Relaxed crystal structures

Ta3Te (P4/nmm), relaxed in r2SCAN:
{"group": "P4/nmm", "origin": 2, "cell": {"a": 3.418, "c": 14.498}, "sites": [["Ta", "2c", 0.25, 0.25, 0.0558], ["Ta", "2c", 0.25, 0.25, 0.8357], ["Ta", "2c", 0.25, 0.25, 0.2707], ["Te", "2c", 0.25, 0.25, 0.6213]]}

Ta5Te (P4/mmm), no spin, relaxed in r2SCAN:
{"group": "P4/mmm", "cell": {"a": 4.71, "c": 13.553}, "sites": [["Ta", "2f", 0, 0.5, 0], ["Ta", "2g", 0, 0, 0.1195], ["Ta", "2h", 0.5, 0.5, 0.1244], ["Ta", "4i", 0, 0.5, 0.2313], ["Te", "2g", 0, 0, 0.3518]]}

Ir3Te (P4/nmm), relaxed in r2SCAN:
{"group": "P4/nmm", "origin": 2, "cell": {"a": 3.885, "c": 10.49}, "sites": [["Ir", "2c", 0.25, 0.25, 0.002], ["Ir", "4f", 0.75, 0.25, 0.1793], ["Te", "2c", 0.25, 0.25, 0.3521]]}

Ir9Te2 (P-31m), no spin, relaxed in r2SCAN:
{"group": "P-31m", "cell": {"a": 4.685, "c": 12.786}, "sites": [["Ir", "1a", 0, 0, 0], ["Ir", "2c", "1/3", "2/3", 0], ["Ir", "6k", 0.3326, 0, 0.1717], ["Te", "2e", 0, 0, 0.3367]]}

W3Te (P4/nmm), relaxed in r2SCAN:
{"group": "P4/nmm", "origin": 2, "cell": {"a": 3.216, "c": 14.921}, "sites": [["W", "2c", 0.25, 0.25, 0.0518], ["W", "2c", 0.25, 0.25, 0.8442], ["W", "2c", 0.25, 0.25, 0.26], ["Te", "2c", 0.25, 0.25, 0.6275]]}

Os3Te (P63/mmc), relaxed in r2SCAN:
{"group": "P6_3/mmc", "cell": {"a": 5.795, "c": 4.298}, "sites": [["Os", "6h", 0.8352, 0.6704, 0.25], ["Te", "2c", "1/3", "2/3", 0.25]]}

Ta3Te (Cmcm), relaxed in r2SCAN:
{"group": "Cmcm", "cell": {"a": 25.047, "b": 4.506, "c": 6.95}, "sites": [["Ta", "4c", 0, 0.0032, 0.25], ["Ta", "4b", 0, 0.5, 0], ["Ta", "8e", 0.0915, 0, 0], ["Ta", "8g", 0.0904, 0.5166, 0.25], ["Te", "8g", 0.1771, 0.0864, 0.25]]}

Ta3Te (C2/m), no spin, relaxed in r2SCAN:
{"group": "C2/m", "cell": {"a": 14.117, "b": 3.433, "c": 14.83, "beta": 93.42}, "sites": [["Ta", "4i", 0.9221, 0, 0.0724], ["Ta", "4i", 0.2556, 0, 0.0754], ["Ta", "4i", 0.59, 0, 0.0823], ["Ta", "4i", 0.7692, 0, 0.228], ["Ta", "4i", 0.1014, 0, 0.2382], ["Ta", "4i", 0.4324, 0, 0.2231], ["Te", "4i", 0.9255, 0, 0.3679], ["Te", "4i", 0.6663, 0, 0.381]]}

Ta11Te4 (P2/m), no spin, relaxed in r2SCAN:
{"group": "P2/m", "cell": {"a": 5.312, "b": 5.355, "c": 12.608, "beta": 94.5}, "sites": [["Ta", "1d", 0.5, 0, 0], ["Ta", "2n", 0.249, 0.5, 0], ["Ta", "2m", 0.021, 0, 0.1078], ["Ta", "2n", 0.0637, 0.5, 0.219], ["Ta", "4o", 0.5546, 0.2523, 0.1927], ["Te", "2m", 0.2119, 0, 0.3236], ["Te", "2n", 0.7369, 0.5, 0.3825]]}

Ta3Te (C2/m), relaxed in r2SCAN:
{"group": "C2/m", "cell": {"a": 14.116, "b": 3.433, "c": 14.83, "beta": 93.42}, "sites": [["Ta", "4i", 0.0676, 0, 0.2769], ["Ta", "4i", 0.09, 0, 0.5823], ["Ta", "4i", 0.2444, 0, 0.4246], ["Ta", "4i", 0.2692, 0, 0.728], ["Ta", "4i", 0.3986, 0, 0.2618], ["Ta", "4i", 0.4221, 0, 0.5724], ["Te", "4i", 0.1663, 0, 0.881], ["Te", "4i", 0.4255, 0, 0.8679]]}

Ta3Te (P21/m), relaxed in r2SCAN:
{"group": "P2_1/m", "cell": {"a": 7.317, "b": 3.445, "c": 14.542, "beta": 84.54}, "sites": [["Ta", "2e", 0.1526, 0.25, 0.023], ["Ta", "2e", 0.4381, 0.75, 0.0806], ["Ta", "2e", 0.7293, 0.25, 0.1233], ["Ta", "2e", 0.0309, 0.75, 0.1674], ["Ta", "2e", 0.3064, 0.25, 0.2394], ["Ta", "2e", 0.6047, 0.75, 0.2653], ["Te", "2e", 0.8946, 0.25, 0.3154], ["Te", "2e", 0.322, 0.75, 0.3997]]}

Hf3Te (C2/m), relaxed in r2SCAN:
{"group": "C2/m", "cell": {"a": 13.924, "b": 4.505, "c": 13.842, "beta": 93.08}, "sites": [["Hf", "4i", 0.9245, 0, 0.0816], ["Hf", "4i", 0.2546, 0, 0.0833], ["Hf", "4i", 0.5841, 0, 0.081], ["Hf", "4i", 0.7618, 0, 0.2297], ["Hf", "4i", 0.0969, 0, 0.2385], ["Hf", "4i", 0.4292, 0, 0.2384], ["Te", "4i", 0.9149, 0, 0.3748], ["Te", "4i", 0.6259, 0, 0.3766]]}

Hf3Te (C2/m), no spin, relaxed in r2SCAN:
{"group": "C2/m", "cell": {"a": 14.087, "b": 4.535, "c": 13.684, "beta": 93.36}, "sites": [["Hf", "4i", 0.9285, 0, 0.0825], ["Hf", "4i", 0.2549, 0, 0.0845], ["Hf", "4i", 0.5809, 0, 0.0819], ["Hf", "4i", 0.7625, 0, 0.2275], ["Hf", "4i", 0.099, 0, 0.2378], ["Hf", "4i", 0.4287, 0, 0.2376], ["Te", "4i", 0.9167, 0, 0.3734], ["Te", "4i", 0.6267, 0, 0.3753]]}

Ta3Te (C2/m), relaxed in r2SCAN:
{"group": "C2/m", "cell": {"a": 14.105, "b": 3.428, "c": 29.729, "beta": 93.57}, "sites": [["Ta", "2a", 0, 0, 0], ["Ta", "4i", 0.3347, 0, 0.0037], ["Ta", "4i", 0.5143, 0, 0.0756], ["Ta", "4i", 0.8481, 0, 0.0815], ["Ta", "4i", 0.1771, 0, 0.0717], ["Ta", "2c", 0, 0, 0.5], ["Ta", "4i", 0.334, 0, 0.5013], ["Ta", "4i", 0.5102, 0, 0.5759], ["Ta", "4i", 0.8447, 0, 0.5789], ["Ta", "4i", 0.1777, 0, 0.5755], ["Ta", "4i", 0.0223, 0, 0.6525], ["Ta", "4i", 0.3557, 0, 0.6572], ["Ta", "4i", 0.6871, 0, 0.6502], ["Te", "4i", 0.6732, 0, 0.1446], ["Te", "4i", 0.4131, 0, 0.1527], ["Te", "4i", 0.1783, 0, 0.7225], ["Te", "4i", 0.9194, 0, 0.7288]]}
